Relaxed structures: R-3m B6P(0001) on P63/mmc MoTe2(0001)

1 cell of B6P(0001) on 3 of MoTe2(0001), with [2-1-10] along [1-100]; the film is strained by +2.8% and +2.8% in the plane and −0.9% along its normal. The learned potential PET-MAD placed the film on the substrate, for up to three pairs of terminations. DFT then relaxed up to 6 Å on each side of the interface, with the rest of the substrate held and the rest of the film rigid, and the same atoms of each slab alone.

The strained slab of R-3m B6P(0001) alone (60 B and 10 P atoms), relaxed in r2SCAN+rVV10:
70
Lattice="0 6.1415 0 -5.3187 -3.0708 0 0 0 32" pbc="T T F"
B -0.518 0.675 6.973
B -4.462 2.95 6.973
B -0.519 5.228 6.973
P -3.606 -0.12 7.204
B -4.514 -1.695 7.868
B -1.788 -0.119 7.868
B -4.516 1.454 7.868
B -0.898 1.335 8.536
B -3.7 2.949 8.537
B -0.901 4.569 8.536
P -1.833 2.951 9.045
B -4.831 -2.244 9.573
B -1.155 -0.118 9.573
B -4.834 2.002 9.573
B -4.155 -1.08 10.707
B -2.5 -0.114 10.707
B -4.163 0.836 10.708
P -1.833 2.951 11.286
B -2.775 -1.537 11.757
B -5.25 -0.131 11.758
B -2.793 1.309 11.758
B -4.418 -1.548 12.437
B -1.963 -0.109 12.436
B -4.438 1.298 12.437
P -0.06 6.021 12.925
B -3.05 -1.076 13.479
B -4.711 -0.122 13.481
B -3.055 0.84 13.48
B -2.385 1.993 14.617
B -0.728 2.955 14.616
B -2.387 3.907 14.616
P -0.059 6.022 15.173
B -1.002 1.534 15.659
B -3.477 2.94 15.661
B -1.02 4.38 15.661
B -2.645 1.523 16.34
B -0.19 2.962 16.338
B -2.665 4.369 16.339
P -3.606 -0.12 16.827
B -1.277 1.995 17.382
B -2.938 2.949 17.384
B -1.282 3.911 17.382
B -0.614 0.836 18.518
B -4.274 2.955 18.519
B -0.612 5.064 18.519
P -3.605 -0.119 19.075
B -4.566 -1.761 19.563
B -1.704 -0.131 19.563
B -4.548 1.534 19.562
B -0.892 1.298 20.241
B -3.736 2.962 20.241
B -0.872 4.594 20.242
P -1.833 2.95 20.688
B -4.825 -2.223 21.279
B -1.176 -0.124 21.279
B -4.817 1.987 21.277
B -4.157 -1.074 22.414
B -2.507 -0.122 22.412
B -4.157 0.832 22.409
P -1.833 2.95 22.936
B -2.763 -1.581 23.447
B -5.291 -0.12 23.444
B -2.764 1.341 23.442
B -4.473 -1.621 24.109
B -1.873 -0.118 24.109
B -4.473 1.381 24.105
P -0.061 6.021 24.774
B -3.139 -0.925 24.997
B -4.539 -0.118 24.992
B -3.139 0.691 24.992
